Relaxed structures from a DFT study of the fcc Rh(111) / 2 atomic planes of rock-salt TiN(001) / fcc Rh(111) junction

They can include metastable forms and reference structures, such as a clean host or a free molecule. Learned potentials proposed many of the starting structures, and made any amorphous part.

The stack (N22Rh159Ti22), relaxed in r2SCAN under constraints:
203
Lattice="9.6145 0 0 2.9341 10.3556 0 0 0 38" pbc="T T F"
Rh 4.054 0.24 6.5
Rh 6.641 0.887 6.5
Rh 9.228 1.534 6.5
Rh 2.2 2.181 6.5
Rh 4.787 2.829 6.5
Rh 7.374 3.476 6.5
Rh 9.961 4.123 6.5
Rh 2.934 4.77 6.5
Rh 5.521 5.418 6.5
Rh 8.108 6.065 6.5
Rh 10.695 6.712 6.5
Rh 3.667 7.359 6.5
Rh 6.254 8.006 6.5
Rh 8.841 8.654 6.5
Rh 11.428 9.301 6.5
Rh 4.401 9.948 6.5
Rh 8.124 0.451 8.698
Rh 1.096 1.098 8.698
Rh 3.683 1.745 8.698
Rh 6.27 2.392 8.698
Rh 8.857 3.04 8.698
Rh 1.83 3.687 8.698
Rh 4.417 4.334 8.698
Rh 7.004 4.981 8.698
Rh 9.591 5.628 8.698
Rh 2.563 6.276 8.698
Rh 5.15 6.923 8.698
Rh 7.737 7.57 8.698
Rh 10.324 8.217 8.698
Rh 3.297 8.865 8.698
Rh 5.884 9.512 8.698
Rh 8.471 10.159 8.698
Rh 3.309 3.226 10.849
Rh 11.073 5.193 10.83
Rh 4.058 5.847 10.837
Rh 9.611 0.012 10.908
Rh 2.579 0.656 10.899
Rh 5.167 1.295 10.879
Rh 7.746 1.951 10.885
Rh 10.33 2.581 10.868
Rh 5.9 3.882 10.856
Rh 8.479 4.539 10.852
Rh 6.637 6.499 10.851
Rh 9.221 7.144 10.86
Rh 11.814 7.796 10.876
Rh 4.782 8.432 10.896
Rh 7.372 9.075 10.897
Rh 9.962 9.723 10.9
Rh 2.954 4.757 12.941
Rh 9.966 4.103 12.985
Rh 5.57 5.406 13.004
Rh 8.078 6.053 13.025
Rh 10.702 6.714 13.006
Rh 4.059 0.228 13.1
Rh 6.64 0.884 13.096
Rh 9.209 1.54 13.112
Rh 2.182 2.151 13.103
Rh 4.794 2.787 13.05
Rh 7.378 3.482 13.097
Rh 3.689 7.333 13.086
Rh 6.27 7.955 13.124
Rh 8.864 8.612 13.136
Rh 11.456 9.275 13.134
Rh 4.414 9.93 13.115
Rh 4.46 4.331 15.052
Rh 9.574 5.629 15.063
Rh 1.855 3.727 15.157
Rh 2.557 6.219 15.171
Rh 8.1 0.511 15.269
Rh 5.912 9.521 15.27
Rh 8.478 10.188 15.266
Rh 6.254 2.446 15.423
Rh 8.819 3.202 15.354
Rh 5.185 6.773 15.366
Rh 7.766 7.514 15.423
Rh 3.406 8.833 15.441
Rh 1.01 1.153 15.455
Rh 3.636 1.752 15.47
Rh 10.398 8.218 15.454
Ti 7.019 4.986 17.204
Ti 4.035 4.002 17.382
N 8.926 4 17.432
N 5.103 5.992 17.432
Ti 9.991 5.993 17.385
Ti 7.935 2.094 17.496
Ti 1.183 3.068 17.459
N 6.057 3.077 17.479
Ti 3.231 6.928 17.454
N 7.97 6.914 17.474
Ti 6.096 7.899 17.487
Ti 2.224 0.275 17.579
Ti 5.107 1.175 17.588
N 9.928 1.212 17.627
N 3.186 2.14 17.604
N 2.205 4.998 17.6
N 10.845 7.851 17.598
N 4.104 8.781 17.632
Ti 8.924 8.814 17.559
Ti 11.802 9.712 17.561
N 6.988 0.277 17.786
N 7.039 9.713 17.793
N 7.016 4.993 19.218
N 4.131 4.08 19.424
N 9.898 5.911 19.425
N 2.177 0.314 19.636
N 7.945 2.209 19.61
N 1.191 3.143 19.579
Ti 6.039 3.21 19.625
Ti 8.876 4.094 19.597
Ti 5.158 5.895 19.572
N 3.225 6.85 19.581
Ti 7.996 6.783 19.606
N 6.086 7.78 19.607
N 11.846 9.683 19.611
N 5.073 1.291 19.693
Ti 3.212 2.247 19.734
Ti 2.205 4.997 19.666
Ti 10.817 7.753 19.733
N 8.955 8.697 19.688
Ti 7.04 0.346 19.834
Ti 9.954 1.278 19.776
Ti 4.062 8.713 19.782
Ti 6.983 9.641 19.836
Rh 7.62 2.712 21.722
Rh 10.232 3.349 21.738
Rh 3.809 6.599 21.734
Rh 6.424 7.23 21.713
Rh 5.008 2.007 21.784
Rh 9.037 7.931 21.795
Rh 3.167 3.995 21.938
Rh 5.72 4.659 21.947
Rh 8.313 5.331 21.947
Rh 10.871 5.984 21.937
Rh 2.397 1.339 21.962
Rh 11.642 8.576 22.006
Rh 9.427 0.737 22.106
Rh 4.615 9.191 22.123
Rh 6.846 0.1 22.176
Rh 7.201 9.841 22.185
Rh 3.521 2.453 24.139
Rh 6.113 3.101 24.085
Rh 8.703 3.756 24.079
Rh 1.669 4.406 24.128
Rh 4.246 5.069 24.133
Rh 6.823 5.718 24.114
Rh 9.399 6.372 24.137
Rh 2.376 7.004 24.144
Rh 0.926 1.835 24.195
Rh 4.966 7.63 24.155
Rh 7.562 8.275 24.196
Rh 10.158 8.931 24.247
Rh 5.364 0.557 24.289
Rh 7.95 1.205 24.252
Rh 3.135 9.594 24.285
Rh 5.715 10.249 24.3
Rh 4.623 3.562 26.344
Rh 7.211 4.206 26.341
Rh 9.796 4.851 26.338
Rh 2.765 5.497 26.349
Rh 5.351 6.136 26.35
Rh 1.3 0.328 26.42
Rh 3.889 0.984 26.418
Rh 6.477 1.636 26.404
Rh 9.065 2.282 26.381
Rh 2.034 2.922 26.362
Rh 7.934 6.776 26.363
Rh 10.52 7.422 26.383
Rh 3.492 8.061 26.388
Rh 6.081 8.711 26.4
Rh 8.671 9.367 26.405
Rh 11.259 10.028 26.413
Rh 6.842 0.111 28.554
Rh 9.429 0.758 28.554
Rh 2.401 1.405 28.554
Rh 4.988 2.052 28.554
Rh 7.575 2.7 28.554
Rh 10.162 3.347 28.554
Rh 3.135 3.994 28.554
Rh 5.722 4.641 28.554
Rh 8.309 5.288 28.554
Rh 10.896 5.936 28.554
Rh 3.868 6.583 28.554
Rh 6.455 7.23 28.554
Rh 9.042 7.877 28.554
Rh 11.629 8.525 28.554
Rh 4.602 9.172 28.554
Rh 7.189 9.819 28.554
Rh 5.359 0.547 30.751
Rh 7.946 1.194 30.751
Rh 0.918 1.841 30.751
Rh 3.505 2.489 30.751
Rh 6.092 3.136 30.751
Rh 8.679 3.783 30.751
Rh 1.652 4.43 30.751
Rh 4.239 5.078 30.751
Rh 6.826 5.725 30.751
Rh 9.413 6.372 30.751
Rh 2.385 7.019 30.751
Rh 4.972 7.666 30.751
Rh 7.559 8.314 30.751
Rh 10.146 8.961 30.751
Rh 3.119 9.608 30.751
Rh 5.706 10.255 30.751

The stack (N22Rh158Ti22), relaxed in r2SCAN under constraints:
202
Lattice="9.6145 0 0 2.9341 10.3556 0 0 0 38" pbc="T T F"
Rh 4.054 0.24 6.5
Rh 6.641 0.887 6.5
Rh 9.228 1.534 6.5
Rh 2.2 2.181 6.5
Rh 4.787 2.829 6.5
Rh 7.374 3.476 6.5
Rh 9.961 4.123 6.5
Rh 2.934 4.77 6.5
Rh 5.521 5.418 6.5
Rh 8.108 6.065 6.5
Rh 10.695 6.712 6.5
Rh 3.667 7.359 6.5
Rh 6.254 8.006 6.5
Rh 8.841 8.654 6.5
Rh 11.428 9.301 6.5
Rh 4.401 9.948 6.5
Rh 8.124 0.451 8.698
Rh 1.096 1.098 8.698
Rh 3.683 1.745 8.698
Rh 6.27 2.392 8.698
Rh 8.857 3.04 8.698
Rh 1.83 3.687 8.698
Rh 4.417 4.334 8.698
Rh 7.004 4.981 8.698
Rh 9.591 5.628 8.698
Rh 2.563 6.276 8.698
Rh 5.15 6.923 8.698
Rh 7.737 7.57 8.698
Rh 10.324 8.217 8.698
Rh 3.297 8.865 8.698
Rh 5.884 9.512 8.698
Rh 8.471 10.159 8.698
Rh 9.217 7.112 10.848
Rh 11.806 7.77 10.843
Rh 4.779 8.431 10.833
Rh 7.371 9.088 10.83
Rh 9.959 9.742 10.837
Rh 9.613 0.035 10.854
Rh 2.586 0.68 10.878
Rh 5.17 1.318 10.903
Rh 7.76 1.959 10.908
Rh 10.347 2.603 10.913
Rh 3.315 3.25 10.91
Rh 5.898 3.891 10.906
Rh 8.485 4.527 10.894
Rh 11.07 5.174 10.88
Rh 4.041 5.816 10.868
Rh 6.627 6.457 10.855
Rh 6.266 7.995 12.948
Rh 10.703 6.676 13.034
Rh 3.681 7.337 12.989
Rh 8.849 8.656 12.951
Rh 11.433 9.314 12.973
Rh 4.406 9.956 13.015
Rh 4.069 0.223 13.087
Rh 6.659 0.847 13.144
Rh 4.796 2.813 13.119
Rh 7.375 3.465 13.132
Rh 9.953 4.118 13.129
Rh 2.922 4.771 13.116
Rh 5.505 5.388 13.119
Rh 8.105 6.02 13.068
Rh 9.251 1.503 13.171
Rh 2.227 2.156 13.164
Rh 7.748 7.582 15.074
Rh 10.329 8.225 15.057
Rh 3.302 8.863 15.1
Rh 5.17 6.962 15.176
Rh 5.879 9.476 15.179
Rh 6.28 2.399 15.29
Rh 8.856 3.065 15.316
Rh 1.823 3.736 15.292
Rh 2.565 6.354 15.394
Rh 8.477 10.075 15.407
Rh 8.152 0.44 15.503
Rh 1.154 1.119 15.526
Rh 3.759 1.738 15.472
Rh 4.353 4.373 15.461
Rh 6.953 4.972 15.528
Rh 9.574 5.642 15.503
Ti 7.36 7.21 17.405
Ti 10.321 8.225 17.404
Ti 3.647 9.231 17.418
Ti 4.462 6.291 17.488
N 8.401 9.23 17.525
Ti 6.544 10.165 17.471
N 1.581 0.734 17.645
Ti 6.473 0.804 17.572
Ti 9.274 1.719 17.647
Ti 2.533 2.606 17.619
Ti 5.539 3.502 17.633
Ti 1.609 5.303 17.586
N 6.496 5.36 17.646
N 9.358 6.292 17.585
N 2.615 7.231 17.558
N 5.499 8.223 17.611
N 11.278 10.16 17.594
N 4.474 1.674 17.702
N 3.601 4.428 17.714
Ti 8.421 4.381 17.666
N 7.404 2.596 17.998
N 10.285 3.506 17.999
N 10.316 8.228 19.437
N 7.42 7.301 19.476
N 4.496 6.374 19.604
Ti 5.527 8.22 19.631
Ti 8.437 9.129 19.613
N 3.622 9.156 19.568
N 6.52 10.079 19.592
Ti 1.57 0.634 19.727
N 6.448 0.667 19.694
N 1.616 5.437 19.705
Ti 6.514 5.481 19.748
Ti 9.329 6.407 19.708
Ti 2.571 7.311 19.664
Ti 11.281 10.052 19.703
Ti 4.441 1.575 19.799
N 9.307 1.621 19.816
N 2.581 2.54 19.774
N 5.491 3.573 19.782
Ti 3.635 4.523 19.8
N 8.379 4.476 19.819
Ti 7.361 2.562 20.007
Ti 10.331 3.533 20.008
Rh 3.885 6.523 21.745
Rh 7.029 9.842 21.716
Rh 6.722 0.144 21.76
Rh 9.292 0.969 21.83
Rh 8.253 5.159 21.814
Rh 10.865 5.9 21.777
Rh 4.419 9.226 21.766
Rh 2.312 1.535 21.908
Rh 5.648 4.472 21.872
Rh 6.404 7.223 21.886
Rh 8.959 7.884 21.918
Rh 11.516 8.581 21.92
Rh 4.946 2.038 22.098
Rh 3.019 3.949 22.07
Rh 6.752 5.652 24.049
Rh 9.334 6.301 24.041
Rh 2.312 6.969 24.049
Rh 4.896 7.635 24.047
Rh 5.58 10.241 24.015
Rh 5.262 0.494 24.104
Rh 7.86 1.185 24.056
Rh 0.826 1.845 24.096
Rh 8.606 3.73 24.064
Rh 1.53 4.404 24.12
Rh 4.163 5.043 24.108
Rh 7.474 8.285 24.076
Rh 10.054 8.942 24.08
Rh 3.013 9.603 24.062
Rh 3.425 2.462 24.208
Rh 6.057 3.105 24.166
Rh 1.193 0.302 26.268
Rh 3.783 0.933 26.299
Rh 6.38 1.585 26.3
Rh 8.962 2.244 26.285
Rh 1.929 2.895 26.313
Rh 4.535 3.548 26.321
Rh 7.126 4.197 26.296
Rh 9.697 4.84 26.285
Rh 2.672 5.493 26.287
Rh 5.262 6.14 26.267
Rh 7.847 6.778 26.266
Rh 10.439 7.424 26.264
Rh 3.412 8.074 26.255
Rh 5.989 8.722 26.255
Rh 8.579 9.359 26.277
Rh 11.164 10.015 26.272
Rh 6.748 0.098 28.454
Rh 9.335 0.745 28.454
Rh 2.307 1.392 28.454
Rh 4.894 2.039 28.454
Rh 7.481 2.687 28.454
Rh 10.068 3.334 28.454
Rh 3.041 3.981 28.454
Rh 5.628 4.628 28.454
Rh 8.215 5.276 28.454
Rh 10.802 5.923 28.454
Rh 3.774 6.57 28.454
Rh 6.361 7.217 28.454
Rh 8.948 7.864 28.454
Rh 11.535 8.512 28.454
Rh 4.508 9.159 28.454
Rh 7.095 9.806 28.454
Rh 5.265 0.534 30.652
Rh 7.852 1.181 30.652
Rh 0.824 1.828 30.652
Rh 3.411 2.476 30.652
Rh 5.998 3.123 30.652
Rh 8.585 3.77 30.652
Rh 1.558 4.417 30.652
Rh 4.145 5.065 30.652
Rh 6.732 5.712 30.652
Rh 9.319 6.359 30.652
Rh 2.291 7.006 30.652
Rh 4.878 7.653 30.652
Rh 7.466 8.301 30.652
Rh 10.053 8.948 30.652
Rh 3.025 9.595 30.652
Rh 5.612 10.242 30.652

One of the parted halves (N22Rh80Ti22), relaxed in r2SCAN with the first 32 atoms held:
124
Lattice="9.6145 0 0 2.9341 10.3556 0 0 0 38" pbc="T T F"
Rh 5.823 0.484 6.5
Rh 8.41 1.132 6.5
Rh 1.383 1.779 6.5
Rh 3.97 2.426 6.5
Rh 6.557 3.073 6.5
Rh 9.144 3.72 6.5
Rh 2.116 4.368 6.5
Rh 4.703 5.015 6.5
Rh 7.29 5.662 6.5
Rh 9.877 6.309 6.5
Rh 2.85 6.957 6.5
Rh 5.437 7.604 6.5
Rh 8.024 8.251 6.5
Rh 10.611 8.898 6.5
Rh 3.583 9.545 6.5
Rh 6.17 10.193 6.5
Rh 7.306 0.048 8.698
Rh 0.278 0.695 8.698
Rh 2.865 1.343 8.698
Rh 5.452 1.99 8.698
Rh 8.039 2.637 8.698
Rh 1.012 3.284 8.698
Rh 3.599 3.931 8.698
Rh 6.186 4.579 8.698
Rh 8.773 5.226 8.698
Rh 1.745 5.873 8.698
Rh 4.332 6.52 8.698
Rh 6.92 7.168 8.698
Rh 9.507 7.815 8.698
Rh 2.479 8.462 8.698
Rh 5.066 9.109 8.698
Rh 7.653 9.756 8.698
Rh 2.493 2.834 10.85
Rh 5.078 3.483 10.84
Rh 7.665 4.138 10.838
Rh 10.254 4.789 10.841
Rh 3.229 5.439 10.847
Rh 1.766 0.248 10.905
Rh 4.352 0.886 10.91
Rh 6.934 1.535 10.891
Rh 9.52 2.186 10.866
Rh 5.82 6.095 10.858
Rh 8.409 6.748 10.866
Rh 10.996 7.396 10.868
Rh 3.971 8.039 10.871
Rh 6.556 8.684 10.885
Rh 9.138 9.327 10.895
Rh 11.725 9.966 10.894
Rh 3.974 2.409 13.037
Rh 6.553 3.062 13.025
Rh 9.138 3.712 13.02
Rh 2.112 4.351 13.017
Rh 4.708 4.993 13.007
Rh 7.31 5.646 13.007
Rh 9.91 6.297 13.016
Rh 2.882 6.946 13.03
Rh 8.413 1.118 13.097
Rh 1.388 1.766 13.053
Rh 5.455 7.6 13.07
Rh 8.034 8.249 13.101
Rh 10.619 8.896 13.112
Rh 3.595 9.525 13.123
Rh 5.834 0.453 13.18
Rh 6.179 10.155 13.185
Rh 0.994 3.287 15.248
Rh 3.582 3.909 15.234
Rh 6.188 4.575 15.228
Rh 8.791 5.245 15.224
Rh 1.765 5.879 15.233
Rh 4.348 6.482 15.246
Rh 0.258 0.731 15.309
Rh 2.837 1.4 15.278
Rh 5.436 2.067 15.27
Rh 8.027 2.7 15.252
Rh 6.933 7.114 15.267
Rh 9.524 7.781 15.28
Rh 2.49 8.451 15.315
Rh 7.313 0.072 15.524
Rh 5.055 9.112 15.512
Rh 7.65 9.773 15.607
Ti 5.736 1.298 17.544
Ti 8.679 2.225 17.502
Ti 1.952 3.153 17.5
Ti 4.792 4.091 17.476
Ti 7.612 5.033 17.472
Ti 10.45 5.971 17.485
Ti 3.725 6.897 17.498
Ti 6.669 7.825 17.54
Ti 9.598 8.769 17.548
Ti 2.872 9.74 17.514
Ti 2.815 0.354 17.551
N 7.641 0.338 17.823
N 4.767 8.787 17.826
N 7.671 9.74 17.804
N 0.937 1.29 17.906
N 3.827 2.227 17.933
N 6.702 3.158 17.932
N 9.57 4.093 17.926
N 2.832 5.031 17.925
N 5.702 5.965 17.931
N 8.577 6.896 17.931
N 11.471 7.834 17.904
Ti 7.641 0.33 19.713
Ti 4.768 8.791 19.717
Ti 7.672 9.738 19.699
N 2.825 0.319 19.844
Ti 0.917 1.279 19.766
Ti 3.814 2.227 19.783
Ti 6.7 3.162 19.78
Ti 9.572 4.096 19.779
Ti 2.83 5.03 19.779
Ti 5.704 5.962 19.781
Ti 8.593 6.897 19.783
Ti 11.49 7.845 19.765
N 9.582 8.804 19.844
N 2.863 9.74 19.841
N 5.72 1.26 19.86
N 8.607 2.202 19.887
N 1.879 3.151 19.909
N 4.761 4.093 19.921
N 7.643 5.032 19.921
N 10.526 5.974 19.911
N 3.8 6.922 19.889
N 6.687 7.864 19.862

One of the parted halves (Rh80), relaxed in r2SCAN with the first 32 atoms held:
80
Lattice="9.6145 0 0 2.9341 10.3556 0 0 0 38" pbc="T T F"
Rh 8.495 0.413 28.633
Rh 1.468 1.06 28.633
Rh 4.055 1.707 28.633
Rh 6.642 2.354 28.633
Rh 9.229 3.001 28.633
Rh 2.201 3.649 28.633
Rh 4.788 4.296 28.633
Rh 7.375 4.943 28.633
Rh 9.963 5.59 28.633
Rh 2.935 6.238 28.633
Rh 5.522 6.885 28.633
Rh 8.109 7.532 28.633
Rh 10.696 8.179 28.633
Rh 3.668 8.826 28.633
Rh 6.256 9.474 28.633
Rh 8.843 10.121 28.633
Rh 2.951 0.624 30.831
Rh 5.538 1.271 30.831
Rh 8.125 1.918 30.831
Rh 1.097 2.565 30.831
Rh 3.684 3.212 30.831
Rh 6.271 3.86 30.831
Rh 8.858 4.507 30.831
Rh 1.831 5.154 30.831
Rh 4.418 5.801 30.831
Rh 7.005 6.449 30.831
Rh 9.592 7.096 30.831
Rh 2.564 7.743 30.831
Rh 5.151 8.39 30.831
Rh 7.738 9.037 30.831
Rh 10.325 9.685 30.831
Rh 3.298 10.332 30.831
Rh 8.487 0.427 22.097
Rh 1.459 1.074 22.097
Rh 4.046 1.721 22.097
Rh 6.633 2.368 22.097
Rh 9.22 3.016 22.097
Rh 2.193 3.663 22.097
Rh 4.78 4.31 22.097
Rh 7.367 4.957 22.097
Rh 9.954 5.605 22.097
Rh 2.926 6.252 22.097
Rh 5.513 6.899 22.097
Rh 8.1 7.546 22.097
Rh 10.687 8.193 22.097
Rh 3.66 8.841 22.097
Rh 6.247 9.488 22.097
Rh 8.834 10.135 22.097
Rh 2.942 0.638 24.253
Rh 5.529 1.285 24.253
Rh 8.116 1.933 24.253
Rh 1.089 2.58 24.253
Rh 3.676 3.227 24.253
Rh 6.263 3.874 24.253
Rh 8.85 4.522 24.253
Rh 1.822 5.169 24.253
Rh 4.409 5.816 24.253
Rh 6.996 6.463 24.253
Rh 9.583 7.11 24.253
Rh 2.556 7.758 24.253
Rh 5.143 8.405 24.253
Rh 7.73 9.052 24.253
Rh 10.317 9.699 24.253
Rh 3.289 10.346 24.253
Rh 4.425 0.202 26.446
Rh 7.012 0.849 26.446
Rh 9.6 1.496 26.446
Rh 2.572 2.144 26.446
Rh 5.159 2.791 26.446
Rh 7.746 3.438 26.446
Rh 10.333 4.085 26.446
Rh 3.305 4.732 26.446
Rh 5.892 5.38 26.446
Rh 8.479 6.027 26.446
Rh 11.066 6.674 26.446
Rh 4.039 7.321 26.446
Rh 6.626 7.969 26.446
Rh 9.213 8.616 26.446
Rh 11.8 9.263 26.446
Rh 4.772 9.91 26.446

One of the parted halves (Rh80, net moment 12.9 μB), relaxed in r2SCAN with the first 32 atoms held:
80
Lattice="9.6145 0 0 2.9341 10.3556 0 0 0 38" pbc="T T F"
Rh 8.495 0.413 28.633
Rh 1.468 1.06 28.633
Rh 4.055 1.707 28.633
Rh 6.642 2.354 28.633
Rh 9.229 3.001 28.633
Rh 2.201 3.649 28.633
Rh 4.788 4.296 28.633
Rh 7.375 4.943 28.633
Rh 9.963 5.59 28.633
Rh 2.935 6.238 28.633
Rh 5.522 6.885 28.633
Rh 8.109 7.532 28.633
Rh 10.696 8.179 28.633
Rh 3.668 8.826 28.633
Rh 6.256 9.474 28.633
Rh 8.843 10.121 28.633
Rh 2.951 0.624 30.831
Rh 5.538 1.271 30.831
Rh 8.125 1.918 30.831
Rh 1.097 2.565 30.831
Rh 3.684 3.212 30.831
Rh 6.271 3.86 30.831
Rh 8.858 4.507 30.831
Rh 1.831 5.154 30.831
Rh 4.418 5.801 30.831
Rh 7.005 6.449 30.831
Rh 9.592 7.096 30.831
Rh 2.564 7.743 30.831
Rh 5.151 8.39 30.831
Rh 7.738 9.037 30.831
Rh 10.325 9.685 30.831
Rh 3.298 10.332 30.831
Rh 8.486 0.426 22.096
Rh 1.459 1.073 22.096
Rh 4.046 1.721 22.096
Rh 6.632 2.368 22.096
Rh 9.22 3.015 22.096
Rh 2.192 3.662 22.096
Rh 4.779 4.31 22.096
Rh 7.367 4.956 22.096
Rh 9.953 5.604 22.096
Rh 2.926 6.251 22.096
Rh 5.513 6.898 22.096
Rh 8.1 7.546 22.096
Rh 10.687 8.193 22.096
Rh 3.659 8.84 22.096
Rh 6.246 9.487 22.096
Rh 8.833 10.135 22.096
Rh 2.942 0.638 24.253
Rh 5.529 1.285 24.253
Rh 8.116 1.932 24.254
Rh 1.089 2.579 24.253
Rh 3.676 3.227 24.254
Rh 6.263 3.874 24.253
Rh 8.85 4.521 24.253
Rh 1.822 5.168 24.254
Rh 4.409 5.816 24.253
Rh 6.996 6.463 24.254
Rh 9.583 7.11 24.254
Rh 2.555 7.757 24.254
Rh 5.142 8.405 24.254
Rh 7.729 9.052 24.254
Rh 10.317 9.699 24.253
Rh 3.289 10.346 24.253
Rh 4.425 0.201 26.445
Rh 7.012 0.849 26.445
Rh 9.599 1.496 26.445
Rh 2.572 2.143 26.445
Rh 5.159 2.79 26.445
Rh 7.746 3.438 26.445
Rh 10.333 4.085 26.445
Rh 3.305 4.732 26.445
Rh 5.893 5.379 26.445
Rh 8.479 6.027 26.445
Rh 11.066 6.674 26.445
Rh 4.039 7.321 26.445
Rh 6.626 7.968 26.445
Rh 9.213 8.615 26.445
Rh 11.8 9.263 26.445
Rh 4.772 9.91 26.445
